Relaxed surfaces of TaZr5Sb3 (Immm)

Miller indices refer to the conventional cell with roughly a = 12.2 Å, b = 4.1 Å, c = 15.7 Å. A slab's termination, or an adsorbate's site, needn't be the most stable one. Unless it was free, the lattice is the bulk crystal's, which may come from another functional.

A (312) slab (24 Sb, 8 Ta and 40 Zr atoms), relaxed in r2SCAN with the first 36 atoms held:
72
Lattice="10.154 0 0 0.1501 14.3707 0 0 0 24.4323" pbc="T T F"
Sb 5.999 0.629 10.233
Sb 2.677 5.411 10.247
Sb 9.501 10.213 10.235
Zr 3.906 2.719 10.437
Zr 0.575 7.525 10.42
Zr 7.414 12.302 10.442
Zr 7.19 3.325 10.79
Ta 5.576 5.681 10.849
Zr 2.217 10.49 10.822
Ta 0.575 12.867 10.849
Zr 8.936 0.873 10.877
Zr 3.963 8.038 10.909
Zr 0.424 3.837 11.279
Zr 7.247 8.644 11.262
Zr 3.889 13.432 11.257
Sb 1.652 1.15 11.464
Sb 8.476 5.952 11.452
Sb 5.154 10.734 11.466
Sb 5.15 3.637 12.967
Sb 1.828 8.418 12.98
Sb 8.652 13.22 12.969
Zr 6.415 0.939 13.175
Zr 3.057 5.727 13.171
Zr 9.88 10.533 13.154
Zr 6.341 6.333 13.523
Ta 9.73 1.504 13.583
Zr 8.087 3.881 13.61
Ta 4.728 8.689 13.583
Zr 3.114 11.046 13.642
Zr 1.368 13.497 13.555
Zr 2.89 2.069 13.991
Zr 9.729 6.845 14.012
Zr 6.398 11.652 13.995
Sb 0.803 4.158 14.197
Sb 7.627 8.96 14.185
Sb 4.305 13.741 14.199
Sb 3.488 2.374 7.404
Sb 0.111 7.167 7.387
Sb 6.909 11.924 7.398
Zr 1.426 4.505 7.938
Zr 8.28 9.308 7.94
Zr 4.885 14.111 7.932
Zr 7.97 0.219 8.048
Zr 3 7.424 8.034
Zr 9.836 12.198 8.146
Ta 6.338 2.54 8.184
Zr 4.805 4.935 8.189
Ta 1.448 9.645 8.279
Sb 9.266 2.885 8.481
Sb 2.587 12.441 8.516
Zr 8.061 5.589 8.646
Sb 5.969 7.684 8.563
Zr 4.692 10.37 8.642
Zr 1.269 0.797 8.665
Zr 5.612 4.001 15.791
Zr 2.243 8.782 15.786
Zr 9.035 13.574 15.767
Sb 7.717 1.93 15.917
Sb 4.335 6.687 15.869
Sb 1.038 11.486 15.951
Ta 8.856 4.725 16.153
Zr 5.499 9.435 16.243
Ta 3.966 11.831 16.248
Zr 0.468 2.173 16.287
Zr 7.304 6.947 16.398
Zr 2.334 14.152 16.384
Zr 5.419 0.26 16.5
Zr 2.024 5.063 16.492
Zr 8.878 9.866 16.494
Sb 3.395 2.447 17.035
Sb 10.193 7.204 17.045
Sb 6.816 11.997 17.028

A (001) slab (12 Sb, 4 Ta and 20 Zr atoms), relaxed in r2SCAN:
36
Lattice="4.152 0 0 0 12.3062 0 0 0 28.2571" pbc="T T F"
Zr 0 0 7.889
Zr 0 4.124 7.859
Sb 2.076 6.153 7.949
Zr 0 8.182 7.859
Sb 2.076 2.049 7.966
Sb 2.076 10.258 7.966
Ta 2.076 0 10.22
Zr 0 1.997 10.235
Zr 2.076 4.155 10.228
Ta 0 6.153 10.212
Zr 2.076 8.151 10.228
Zr 0 10.309 10.235
Sb 2.076 2.038 12.396
Sb 2.076 6.153 12.391
Sb 2.076 10.268 12.396
Zr 0 0 12.925
Zr 0 4.115 12.914
Zr 0 8.191 12.914
Zr 2.076 2.038 15.343
Zr 2.076 6.153 15.332
Zr 2.076 10.268 15.343
Sb 0 0 15.866
Sb 0 4.115 15.861
Sb 0 8.191 15.861
Ta 2.076 0 18.045
Zr 0 1.998 18.029
Zr 2.076 4.156 18.022
Ta 0 6.153 18.037
Zr 2.076 8.15 18.022
Zr 0 10.309 18.029
Sb 0 0 20.308
Sb 0 4.104 20.291
Sb 0 8.202 20.291
Zr 2.076 2.029 20.398
Zr 2.076 6.153 20.368
Zr 2.076 10.277 20.398

A (100) slab (12 Sb, 4 Ta and 20 Zr atoms), relaxed in r2SCAN:
36
Lattice="4.152 0 0 0 15.612 0 0 0 25.2347" pbc="T T F"
Sb 0 2.205 7.363
Sb 0 13.407 7.363
Zr 2.076 0 7.461
Zr 2.076 7.806 7.576
Zr 0 5.158 7.823
Zr 0 10.454 7.823
Ta 0 0 9.373
Zr 2.076 2.791 9.416
Zr 2.076 12.821 9.416
Ta 0 7.806 9.597
Sb 2.076 5.701 9.694
Sb 2.076 9.911 9.694
Zr 2.076 0 11.326
Sb 0 2.164 11.447
Sb 0 13.448 11.447
Zr 0 5.102 11.71
Zr 2.076 7.806 11.711
Zr 0 10.51 11.71
Zr 0 0 13.524
Zr 2.076 2.704 13.525
Zr 2.076 12.908 13.525
Sb 2.076 5.642 13.788
Sb 2.076 9.97 13.788
Zr 0 7.806 13.908
Sb 0 2.105 15.54
Sb 0 13.507 15.54
Ta 2.076 0 15.638
Zr 0 5.015 15.819
Zr 0 10.597 15.819
Ta 2.076 7.806 15.861
Zr 2.076 2.648 17.412
Zr 2.076 12.964 17.412
Zr 0 0 17.659
Zr 0 7.806 17.773
Sb 2.076 5.601 17.872
Sb 2.076 10.011 17.872

A (211) slab (24 Sb, 8 Ta and 40 Zr atoms), relaxed in r2SCAN with the first 27 atoms held:
72
Lattice="10.154 0 0 0.999 11.687 0 0 0 28.4401" pbc="T T F"
Zr 8.936 1.162 12.026
Zr 3.906 3.06 12.031
Zr 4.738 10.998 11.972
Zr 7.19 3.566 12.515
Sb 2.677 5.721 12.475
Sb 1.652 1.294 12.662
Zr 0.424 3.95 13.11
Ta 5.576 5.843 13.124
Zr 10.729 7.737 13.138
Sb 9.501 10.393 13.587
Zr 3.963 8.12 13.733
Sb 8.476 5.966 13.773
Zr 7.247 8.627 14.218
Zr 2.217 10.525 14.222
Zr 6.415 0.689 14.276
Sb 5.15 3.361 14.705
Ta 9.73 1.143 14.805
Sb 5.154 10.611 14.905
Zr 2.89 1.597 15.333
Zr 8.087 3.447 15.387
Zr 3.057 5.345 15.392
Sb 1.828 8.006 15.836
Zr 6.341 5.852 15.876
Sb 0.803 3.58 16.023
Zr 9.729 6.235 16.471
Ta 4.728 8.129 16.485
Zr 9.88 10.022 16.499
Zr 3.744 6.199 7.777
Sb 7.711 10.514 7.852
Zr 8.966 7.892 7.971
Sb 6.777 5.978 8.09
Ta 2.131 8.23 8.261
Zr 10.647 10.549 8.704
Zr 5.548 8.694 8.765
Zr 4.753 0.777 8.954
Sb 3.438 3.428 9.008
Zr 7.904 1.268 9.137
Sb 3.435 10.746 9.096
Ta 6.331 3.489 9.709
Zr 1.244 1.63 9.873
Zr 1.432 5.549 9.865
Sb 9.299 3.694 10.222
Zr 4.835 5.777 10.413
Sb 10.322 8.15 10.38
Zr 8.069 6.351 10.817
Zr 3.084 8.245 10.882
Zr 8.201 10.143 10.87
Sb 6.02 1.092 11.435
Ta 1.441 10.559 11.431
Sb 6.002 8.324 11.585
Sb 7.674 0.994 16.873
Sb 7.577 8.218 17.075
Zr 3.14 10.41 17.126
Zr 0.394 1.083 17.593
Zr 5.64 2.983 17.669
Zr 6.438 10.912 17.665
Sb 3.336 1.279 18.117
Ta 8.976 3.435 18.239
Sb 4.32 5.653 18.215
Zr 2.01 3.862 18.586
Zr 2.202 7.671 18.641
Zr 7.308 5.686 18.81
Zr 5.465 8.245 19.222
Sb 10.185 5.848 19.494
Zr 8.899 8.574 19.512
Sb 1.093 10.286 19.461
Zr 7.978 0.498 19.617
Ta 4.021 10.673 19.827
Zr 1.459 1.192 20.363
Sb 7.053 3.165 20.372
Zr 4.791 1.352 20.501
Sb 6.88 10.381 20.668

A (103) slab (18 Sb, 6 Ta and 30 Zr atoms), relaxed in r2SCAN with the first 31 atoms held:
54
Lattice="4.152 0 0 2.076 20.042 0 0 0 31.7493" pbc="T T F"
Zr 4.152 1.851 11.901
Sb 2.076 15.412 12.293
Zr 4.152 13.313 12.57
Ta 2.076 0 12.684
Zr 2.076 6.729 12.797
Sb 4.152 4.63 13.074
Zr 2.076 18.191 13.466
Sb 2.076 11.653 13.883
Zr 4.152 9.527 14.19
Zr 4.152 16.182 14.316
Zr 2.076 2.929 14.385
Sb 4.152 0.837 14.663
Ta 2.076 14.375 15.08
Sb 2.076 7.87 15.497
Zr 4.152 5.779 15.775
Zr 4.152 12.568 15.844
Zr 4.152 19.222 15.97
Sb 2.076 17.097 16.277
Zr 2.076 10.559 16.694
Sb 2.076 4.078 17.086
Zr 4.152 1.979 17.363
Ta 4.152 8.708 17.477
Zr 4.152 15.436 17.59
Sb 2.076 13.338 17.867
Zr 2.076 6.856 18.259
Sb 2.076 0.318 18.676
Zr 2.076 18.235 18.983
Zr 4.152 4.847 19.109
Zr 4.152 11.636 19.178
Sb 2.076 9.545 19.456
Ta 2.076 3.04 19.873
Sb 4.152 6.904 7.494
Zr 2.076 4.966 8.13
Sb 4.152 3.024 9.003
Zr 2.076 7.694 9.407
Zr 2.076 0.994 9.736
Ta 4.152 5.77 10.329
Sb 2.076 19.171 10.576
Zr 2.076 3.877 11.073
Zr 4.152 17.273 11.292
Sb 4.152 8.449 11.419
Zr 2.076 10.464 11.37
Sb 4.152 16.51 20.235
Zr 4.152 7.736 20.457
Zr 2.076 14.52 20.499
Zr 4.152 1.163 20.651
Sb 2.076 5.779 21.185
Zr 4.152 19.14 21.468
Zr 4.152 3.869 22.03
Ta 2.076 17.198 22.201
Sb 2.076 1.876 22.8
Zr 4.152 15.291 22.854
Zr 2.076 19.928 23.66
Sb 4.152 17.848 24.254

A (112) slab (36 Sb, 12 Ta and 60 Zr atoms), relaxed in r2SCAN:
108
Lattice="12.9878 0 0 -2.6547 17.4827 0 0 0 25.5395" pbc="T T F"
Ta 4.359 10.315 7.736
Sb 0.151 11.983 7.815
Sb 8.036 3.047 7.913
Zr 11.588 6.838 8.124
Ta 11.245 9.603 8.083
Sb 5.301 6.631 8.258
Zr 3.819 14.703 8.329
Sb 10.443 15.468 8.328
Zr 0.847 9.224 8.418
Zr 6.089 12.357 8.404
Zr 6.742 9.148 8.492
Zr 1.474 3.581 8.732
Zr 8.07 0.262 8.754
Zr 1.96 0.19 8.898
Sb 8.911 11.299 8.914
Sb 4.021 2.418 8.967
Sb 1.339 6.369 9.174
Zr 7.758 5.565 9.334
Zr 0.011 14.46 9.335
Zr 2.707 11.883 9.396
Sb 6.443 15.019 9.479
Zr 10.32 2.937 9.645
Zr 2.223 17.131 9.635
Zr 3.488 8.483 9.652
Zr 9.479 8.455 9.812
Zr 8.488 17.123 9.814
Sb -0.053 1.835 10.29
Zr 3.835 5.051 10.363
Sb 5.193 10.646 10.431
Zr -1.355 11.187 10.373
Zr 9.022 13.86 10.443
Zr 6.576 2.443 10.501
Sb 10.427 5.675 10.537
Ta -0.698 7.99 10.718
Sb 2.566 14.411 10.808
Ta 5.935 7.85 10.978
Ta 4.478 16.529 11.105
Ta -1.996 16.602 11.061
Sb 1.308 10.083 11.261
Zr 0.078 4.61 11.383
Sb 9.066 1.198 11.486
Zr 2.615 1.826 11.646
Zr 7.805 10.6 11.654
Zr 5.161 13.288 11.704
Sb 6.46 5.02 11.818
Sb -1.322 13.772 11.821
Zr 1.88 7.263 12.024
Zr 8.428 7.21 12.243
Zr 0.581 16.038 12.177
Zr 6.975 15.921 12.356
Sb 5.239 0.738 12.531
Sb 10.392 9.513 12.489
Zr 9.132 3.963 12.618
Zr 1.338 12.671 12.724
Zr 3.829 10.012 12.816
Zr 11.677 1.237 12.922
Sb 2.582 4.462 13.008
Sb 7.763 13.17 13.051
Zr 11.179 6.762 13.184
Zr 9.727 15.473 13.297
Zr 4.586 6.645 13.362
Zr 3.287 15.42 13.516
Sb 1.361 0.18 13.721
Sb 6.489 8.911 13.719
Zr 0.006 9.395 13.836
Zr 5.206 3.374 13.893
Zr 10.349 12.083 13.885
Sb 11.743 4.003 14.053
Zr 7.743 0.59 14.157
Sb 3.859 12.6 14.279
Ta 0.688 6.153 14.434
Ta 7.162 6.081 14.478
Ta -0.769 14.833 14.562
Sb 2.601 8.272 14.731
Ta 5.864 14.692 14.822
Zr 1.245 2.757 15.039
Sb 7.727 17.007 15.003
Zr 9.132 8.823 15.096
Sb -0.026 12.036 15.108
Zr 3.986 0.149 15.176
Sb 7.875 3.365 15.249
Zr 6.522 11.496 15.166
Zr 9.667 5.56 15.725
Zr 8.675 14.228 15.727
Zr 10.489 2.264 15.895
Zr 2.944 5.552 15.905
Zr 1.679 14.2 15.887
Sb 11.711 7.664 16.061
Zr 2.46 10.8 16.143
Zr 5.155 8.223 16.204
Zr -2.591 17.118 16.205
Sb 3.827 16.313 16.365
Sb 3.8 2.782 16.573
Zr 5.861 5.01 16.641
Sb 9.243 11.384 16.625
Zr 6.348 1.619 16.808
Zr -0.249 4.938 16.785
Zr -1.575 13.535 17.047
Zr -0.922 10.326 17.136
Zr 4.32 13.459 17.122
Sb 7.711 7.214 17.212
Zr 1.348 7.98 17.21
Sb -0.135 16.051 17.282
Zr 6.566 15.845 17.415
Ta 6.91 13.079 17.456
Sb -0.215 2.153 17.626
Sb 5.016 10.7 17.725
Ta 0.807 12.368 17.804

A (211) slab (24 Sb, 8 Ta and 40 Zr atoms), relaxed in r2SCAN with the first 27 atoms held:
72
Lattice="10.154 0 0 0.999 11.687 0 0 0 28.6305" pbc="T T F"
Sb 10.35 8.107 11.973
Zr 4.812 5.835 12.119
Sb 9.325 3.681 12.159
Zr 8.096 6.342 12.604
Zr 3.066 8.24 12.608
Zr 8.262 10.09 12.662
Sb 5.999 1.076 13.091
Ta 1.423 10.544 13.191
Sb 6.003 8.326 13.291
Zr 4.738 10.998 13.719
Zr 8.936 1.162 13.773
Zr 3.906 3.06 13.777
Sb 2.677 5.721 14.222
Zr 7.19 3.566 14.262
Sb 1.652 1.294 14.408
Zr 0.424 3.95 14.857
Ta 5.576 5.843 14.871
Zr 10.729 7.737 14.885
Sb 9.501 10.393 15.334
Sb 8.476 5.966 15.52
Zr 3.963 8.12 15.48
Zr 6.415 0.689 16.023
Zr 7.247 8.627 15.965
Zr 2.217 10.525 15.969
Sb 5.15 3.361 16.452
Ta 9.73 1.143 16.552
Sb 5.154 10.611 16.652
Sb 4.226 1.363 7.472
Zr 3.139 11.287 8.414
Zr 2.128 3.162 8.532
Sb 0.963 5.918 8.469
Sb 9.996 1.398 8.626
Zr 5.442 3.767 8.602
Ta 6.98 1.656 8.674
Zr 3.781 6.121 9.31
Zr 8.876 4.056 9.36
Zr 9.131 7.79 9.494
Sb 7.81 10.444 9.625
Sb 6.792 6.143 9.79
Ta 2.191 8.306 9.802
Zr 10.759 10.55 10.267
Zr 4.704 0.798 10.4
Zr 5.506 8.746 10.454
Sb 3.553 3.493 10.929
Zr 8.11 1.176 11.032
Sb 3.468 10.719 11.12
Zr 1.255 1.689 11.421
Ta 6.466 3.518 11.363
Zr 1.402 5.474 11.476
Zr 8.074 3.422 17.034
Zr 2.916 1.589 17.115
Zr 3.097 5.346 17.211
Sb 1.81 8.042 17.549
Sb 0.789 3.556 17.651
Zr 6.412 5.825 17.686
Ta 4.738 8.08 18.193
Zr 9.912 10.133 18.166
Zr 9.778 6.215 18.294
Sb 7.736 1.041 18.939
Sb 7.678 8.308 19.002
Zr 3.221 10.322 19.036
Zr 6.426 10.959 19.112
Zr 0.491 1.128 19.288
Zr 5.605 3.028 19.287
Ta 8.819 3.686 19.698
Sb 4.438 5.623 19.998
Sb 3.394 1.208 20.127
Zr 2.115 3.886 20.085
Zr 2.194 7.372 20.256
Zr 7.349 5.796 20.604
Zr 5.177 8.435 20.805
Sb 10.211 5.609 21.277

A (310) slab (24 Sb, 8 Ta and 40 Zr atoms), relaxed in r2SCAN with the first 36 atoms held:
72
Lattice="11.7296 0 0 1.3398 11.6528 0 0 0 25.2884" pbc="T T F"
Zr 7.564 6.744 10.418
Zr 1.054 0.94 10.452
Zr 3.301 2.943 10.545
Ta 5.432 4.844 10.482
Zr 9.81 8.747 10.511
Ta 11.967 10.67 10.482
Sb 3.597 0.309 11.948
Zr 6.144 1.826 11.941
Zr 9.893 1.99 11.929
Sb 0.718 3.538 11.948
Sb 7.942 4.184 11.933
Zr 2.516 5.895 11.941
Sb 5.064 7.413 11.933
Sb 12.295 8.083 11.941
Zr 3.107 9.601 11.929
Sb 9.434 11.291 11.941
Zr 10.497 5.731 11.952
Zr 6.893 9.774 11.952
Zr 5.359 4.778 13.336
Ta 3.228 2.878 13.4
Zr 7.606 6.782 13.429
Ta 9.762 8.704 13.4
Zr 11.919 10.627 13.37
Zr 1.096 0.978 13.463
Zr 7.688 0.025 14.847
Zr 0.903 7.635 14.847
Sb 10.243 1.572 14.866
Sb 5.738 2.218 14.852
Zr 8.293 3.766 14.87
Zr 12.041 3.929 14.859
Sb 2.859 5.447 14.852
Sb 10.091 6.117 14.859
Zr 4.688 7.808 14.87
Sb 7.23 9.326 14.859
Sb 2.732 9.996 14.866
Zr 5.279 11.514 14.859
Zr 3.359 2.995 7.441
Zr 9.706 8.654 7.44
Zr 5.641 5.029 7.687
Ta 7.664 6.833 7.761
Zr 11.756 10.482 7.802
Ta 1.559 1.39 7.907
Sb 10.293 1.632 8.814
Sb 2.797 10.039 8.814
Sb 5.87 2.267 8.904
Sb 2.922 5.572 8.904
Sb 10.247 6.089 8.851
Sb 7.22 9.484 8.851
Zr 3.941 0.026 9.112
Zr 0.476 3.912 9.112
Zr 8.333 3.874 9.114
Zr 4.801 7.835 9.114
Zr 7.8 0.046 9.155
Zr 0.937 7.744 9.155
Zr 3.136 2.796 16.332
Ta 0.968 0.863 16.43
Zr 5.4 4.814 16.415
Ta 7.538 6.721 16.407
Zr 9.693 8.642 16.418
Zr 11.938 10.644 16.484
Zr 6.118 1.744 17.57
Zr 9.815 2.037 17.577
Zr 10.464 5.59 17.558
Zr 2.432 5.878 17.57
Zr 3.144 9.519 17.577
Zr 6.749 9.757 17.558
Sb 3.487 0.287 17.878
Sb 0.684 3.431 17.878
Sb 7.875 4.195 17.899
Sb 5.067 7.345 17.899
Sb 12.254 8.018 17.905
Sb 9.365 11.258 17.905

A (105) slab (24 Sb, 8 Ta and 40 Zr atoms), relaxed in r2SCAN with the first 40 atoms held:
72
Lattice="4.152 0 0 2.076 31.7404 0 0 0 30.359" pbc="T T F"
Zr 4.152 6.683 11.749
Zr 4.152 25.805 12.157
Zr 2.076 13.235 12.552
Sb 4.152 15.382 12.569
Sb 2.076 0.59 12.732
Zr 4.152 2.738 12.75
Ta 2.076 23.857 12.651
Zr 4.152 21.908 13.145
Zr 2.076 9.29 13.553
Sb 4.152 11.4 13.594
Zr 2.076 19.794 13.682
Sb 4.152 28.374 13.736
Zr 2.076 30.491 13.779
Ta 4.152 17.892 14.164
Zr 2.076 5.294 14.549
Sb 4.152 7.41 14.592
Zr 2.076 15.991 14.647
Sb 4.152 24.385 14.734
Zr 2.076 26.495 14.775
Zr 4.152 13.876 15.183
Zr 2.076 1.306 15.579
Sb 4.152 3.454 15.596
Ta 2.076 11.928 15.677
Sb 4.152 20.402 15.759
Zr 2.076 22.55 15.776
Zr 4.152 9.98 16.172
Zr 4.152 29.102 16.58
Sb 2.076 31.212 16.621
Zr 2.076 7.866 16.708
Sb 4.152 16.446 16.763
Zr 2.076 18.563 16.806
Ta 4.152 5.964 17.191
Zr 4.152 25.106 17.575
Sb 2.076 27.222 17.619
Zr 2.076 4.063 17.673
Sb 4.152 12.457 17.761
Zr 2.076 14.567 17.802
Zr 4.152 1.948 18.21
Zr 4.152 21.119 18.605
Sb 2.076 23.266 18.622
Sb 2.076 3.925 7.585
Zr 4.152 1.789 7.856
Sb 4.152 31.438 8.405
Zr 2.076 29.352 8.873
Zr 2.076 6.244 9.346
Sb 4.152 27.339 9.434
Ta 4.152 4.262 9.715
Zr 2.076 25.28 9.863
Zr 2.076 2.237 10.154
Sb 4.152 23.314 10.448
Zr 4.152 0.091 10.64
Zr 2.076 21.316 10.856
Ta 4.152 29.873 11.104
Sb 4.152 19.322 11.457
Zr 2.076 27.929 11.624
Sb 2.076 4.656 11.767
Zr 2.076 17.332 11.87
Zr 2.076 10.524 18.467
Ta 4.152 31.724 18.732
Sb 4.152 8.504 18.881
Zr 2.076 29.774 19.218
Zr 2.076 6.543 19.47
Zr 4.152 27.663 19.713
Sb 4.152 4.531 19.888
Ta 2.076 25.686 20.167
Zr 2.076 2.53 20.495
Zr 4.152 23.616 20.754
Sb 4.152 0.535 20.926
Zr 4.152 30.306 21.484
Sb 2.076 28.181 21.896
Zr 4.152 26.123 22.452
Sb 2.076 24.107 22.772

A (105) slab (36 Sb, 12 Ta and 60 Zr atoms), relaxed in r2SCAN with the first 40 atoms held:
108
Lattice="4.152 0 0 2.076 31.7404 0 0 0 36.412" pbc="T T F"
Zr 2.076 26.495 14.775
Zr 4.152 13.876 15.183
Zr 2.076 1.306 15.579
Sb 4.152 3.454 15.596
Ta 2.076 11.928 15.677
Sb 4.152 20.402 15.759
Zr 2.076 22.55 15.776
Zr 4.152 9.98 16.172
Zr 4.152 29.102 16.58
Sb 2.076 31.212 16.621
Zr 2.076 7.866 16.708
Sb 4.152 16.446 16.763
Zr 2.076 18.563 16.806
Ta 4.152 5.964 17.191
Zr 4.152 25.106 17.575
Sb 2.076 27.222 17.619
Zr 2.076 4.063 17.673
Sb 4.152 12.457 17.761
Zr 2.076 14.567 17.802
Zr 4.152 1.948 18.21
Zr 4.152 21.119 18.605
Sb 2.076 23.266 18.622
Ta 2.076 0 18.704
Sb 4.152 8.474 18.785
Zr 2.076 10.622 18.803
Zr 2.076 29.792 19.198
Zr 4.152 17.174 19.606
Sb 2.076 19.284 19.647
Zr 4.152 27.678 19.735
Sb 4.152 4.518 19.789
Zr 2.076 6.634 19.832
Ta 2.076 25.776 20.217
Zr 4.152 13.178 20.602
Sb 2.076 15.294 20.645
Zr 4.152 23.875 20.7
Sb 4.152 0.529 20.787
Zr 2.076 2.638 20.828
Zr 2.076 21.76 21.236
Zr 4.152 9.19 21.632
Sb 2.076 11.338 21.649
Sb 2.076 4.063 7.589
Zr 4.152 1.908 7.847
Sb 4.152 31.55 8.39
Zr 2.076 29.458 8.876
Zr 2.076 6.359 9.395
Sb 4.152 27.424 9.435
Ta 4.152 4.373 9.719
Zr 2.076 25.348 9.867
Zr 2.076 2.35 10.136
Sb 4.152 23.367 10.44
Zr 4.152 0.204 10.623
Zr 2.076 21.354 10.858
Ta 4.152 29.975 11.094
Sb 4.152 19.341 11.458
Zr 2.076 28.01 11.613
Sb 2.076 4.746 11.786
Zr 4.152 6.757 11.845
Zr 2.076 17.317 11.897
Zr 4.152 25.867 12.15
Sb 4.152 15.33 12.465
Ta 2.076 23.894 12.626
Sb 2.076 0.714 12.714
Zr 4.152 2.871 12.732
Zr 2.076 13.282 12.882
Zr 4.152 21.937 13.133
Zr 2.076 9.134 13.509
Sb 4.152 11.288 13.491
Zr 2.076 19.832 13.676
Sb 4.152 28.447 13.726
Zr 2.076 30.597 13.741
Ta 4.152 17.888 14.15
Zr 2.076 5.331 14.604
Sb 4.152 7.41 14.649
Zr 2.076 15.963 14.656
Sb 4.152 24.401 14.73
Ta 4.152 19.825 21.75
Sb 2.076 28.29 21.723
Zr 4.152 30.402 21.883
Zr 2.076 17.879 22.229
Zr 4.152 5.1 22.676
Sb 2.076 7.264 22.676
Zr 4.152 15.773 22.75
Sb 2.076 24.428 22.91
Zr 4.152 26.572 22.858
Ta 2.076 13.833 23.258
Zr 4.152 22.388 23.532
Zr 4.152 0.981 23.707
Sb 2.076 3.158 23.689
Zr 4.152 11.877 23.732
Sb 2.076 20.391 23.942
Zr 2.076 9.748 24.261
Zr 2.076 28.913 24.449
Zr 4.152 18.426 24.521
Ta 4.152 7.758 24.784
Sb 4.152 30.881 24.832
Sb 2.076 16.375 24.939
Zr 2.076 5.764 25.26
Zr 4.152 14.378 25.499
Zr 4.152 3.63 25.784
Sb 2.076 12.347 25.943
Ta 2.076 1.647 26.265
Zr 4.152 10.326 26.528
Sb 2.076 8.297 26.944
Zr 2.076 31.364 26.917
Zr 4.152 6.309 27.512
Sb 2.076 4.193 27.946
Zr 4.152 2.155 28.555
Sb 2.076 0.147 28.924

A (110) slab (18 Sb, 6 Ta and 30 Zr atoms), relaxed in r2SCAN:
54
Lattice="10.154 0 0 -1.8478 9.9845 0 0 0 26.8024" pbc="T T F"
Sb -0.566 8.499 7.527
Zr 1.824 6.823 7.907
Zr 5.17 6.703 8.188
Zr 1.114 1.29 8.381
Sb 0.701 4.264 8.638
Sb 4.115 1.665 8.683
Zr 8.775 6.231 9.134
Zr 4.49 9.701 9.101
Ta 3.587 4.616 9.259
Ta 7.728 9.379 9.554
Sb 6.55 4.513 9.853
Zr 0.983 9.247 10.112
Sb 3.233 7.388 10.242
Zr 8.917 2.711 10.263
Zr 2.169 2.659 10.788
Zr 6.171 7.449 10.867
Zr 5.404 2.205 11.344
Zr 1.133 5.691 11.347
Sb 7.662 0.38 11.545
Sb -1.07 7.632 11.537
Zr 4.427 5.316 11.956
Zr 0.415 0.52 12.115
Zr 7.815 5.178 12.661
Sb 3.331 0.636 12.758
Sb 0.015 3.397 12.813
Zr 3.679 8.68 12.772
Ta 2.88 3.462 13.401
Ta 7.033 8.454 13.401
Sb 5.745 3.526 13.989
Sb 2.428 6.288 14.045
Zr 0.232 8.228 14.03
Zr 8.098 1.746 14.142
Zr 5.345 6.403 14.687
Zr 1.332 1.607 14.846
Sb 8.252 6.543 15.257
Sb 4.982 9.276 15.265
Zr 4.626 1.232 15.455
Zr 0.356 4.719 15.459
Zr 7.895 9.458 15.935
Zr 3.59 4.264 16.014
Zr 6.997 4.212 16.54
Sb 0.678 9.52 16.56
Zr 2.929 7.66 16.691
Sb 9.363 2.41 16.949
Ta 6.338 7.528 17.248
Ta 2.173 2.307 17.544
Zr 7.138 0.692 17.669
Zr -0.578 7.207 17.701
Sb 1.645 5.258 18.12
Sb 5.059 2.66 18.165
Zr 4.645 5.633 18.421
Zr 0.59 0.22 18.614
Zr 3.936 0.1 18.896
Sb 4.478 8.409 19.275

A (010) slab (30 Sb, 10 Ta and 50 Zr atoms), relaxed in r2SCAN:
90
Lattice="12.3062 0 0 0 15.612 0 0 0 23.304" pbc="T T F"
Zr 4.026 0 7.38
Zr 8.28 0 7.38
Sb 2.018 5.63 7.416
Sb 6.153 5.596 7.445
Sb 10.288 5.63 7.416
Sb 2.018 9.982 7.416
Sb 6.153 10.016 7.445
Sb 10.288 9.982 7.416
Zr 4.21 7.806 7.488
Zr 8.096 7.806 7.488
Zr 6.153 2.638 7.639
Ta 0 7.806 7.611
Zr 6.153 12.974 7.639
Ta 0 0 7.712
Zr 1.923 2.621 7.729
Zr 10.384 2.621 7.729
Zr 1.923 12.991 7.729
Zr 10.384 12.991 7.729
Ta 6.153 0 9.308
Zr 0 5.053 9.53
Zr 4.098 5.079 9.545
Zr 8.208 5.079 9.545
Ta 6.153 7.806 9.53
Zr 4.098 10.533 9.545
Zr 8.208 10.533 9.545
Zr 0 10.559 9.53
Sb 4.131 2.139 9.556
Sb 8.175 2.139 9.556
Zr 1.971 7.806 9.55
Zr 10.335 7.806 9.55
Sb 4.131 13.473 9.556
Sb 8.175 13.473 9.556
Zr 2.07 0 9.69
Zr 10.236 0 9.69
Sb 0 2.136 9.742
Sb 0 13.476 9.742
Ta 0 0 11.652
Zr 4.373 0 11.652
Zr 7.933 0 11.652
Zr 2.157 2.721 11.652
Zr 6.153 2.717 11.652
Zr 10.15 2.721 11.652
Sb 2.033 5.649 11.652
Sb 10.273 5.649 11.652
Sb 6.153 5.653 11.652
Ta 0 7.806 11.652
Zr 4.137 7.806 11.652
Zr 8.169 7.806 11.652
Sb 2.033 9.963 11.652
Sb 6.153 9.959 11.652
Sb 10.273 9.963 11.652
Zr 2.157 12.891 11.652
Zr 6.153 12.895 11.652
Zr 10.15 12.891 11.652
Zr 2.07 0 13.614
Zr 10.236 0 13.614
Sb 0 2.136 13.562
Sb 0 13.476 13.562
Sb 4.131 2.139 13.748
Sb 8.175 2.139 13.748
Sb 4.131 13.473 13.748
Sb 8.175 13.473 13.748
Zr 0 5.053 13.774
Zr 4.098 5.079 13.759
Zr 8.208 5.079 13.759
Zr 1.971 7.806 13.754
Ta 6.153 7.806 13.774
Zr 10.335 7.806 13.754
Zr 4.098 10.533 13.759
Zr 8.208 10.533 13.759
Zr 0 10.559 13.774
Ta 6.153 0 13.996
Ta 0 0 15.592
Zr 1.923 2.621 15.575
Zr 10.384 2.621 15.575
Zr 1.923 12.991 15.575
Zr 10.384 12.991 15.575
Zr 6.153 2.638 15.665
Ta 0 7.806 15.693
Zr 6.153 12.974 15.665
Zr 4.21 7.806 15.816
Zr 8.096 7.806 15.816
Zr 4.026 0 15.924
Zr 8.28 0 15.924
Sb 2.018 5.63 15.888
Sb 6.153 5.596 15.859
Sb 10.288 5.63 15.888
Sb 2.018 9.982 15.888
Sb 6.153 10.016 15.859
Sb 10.288 9.982 15.888
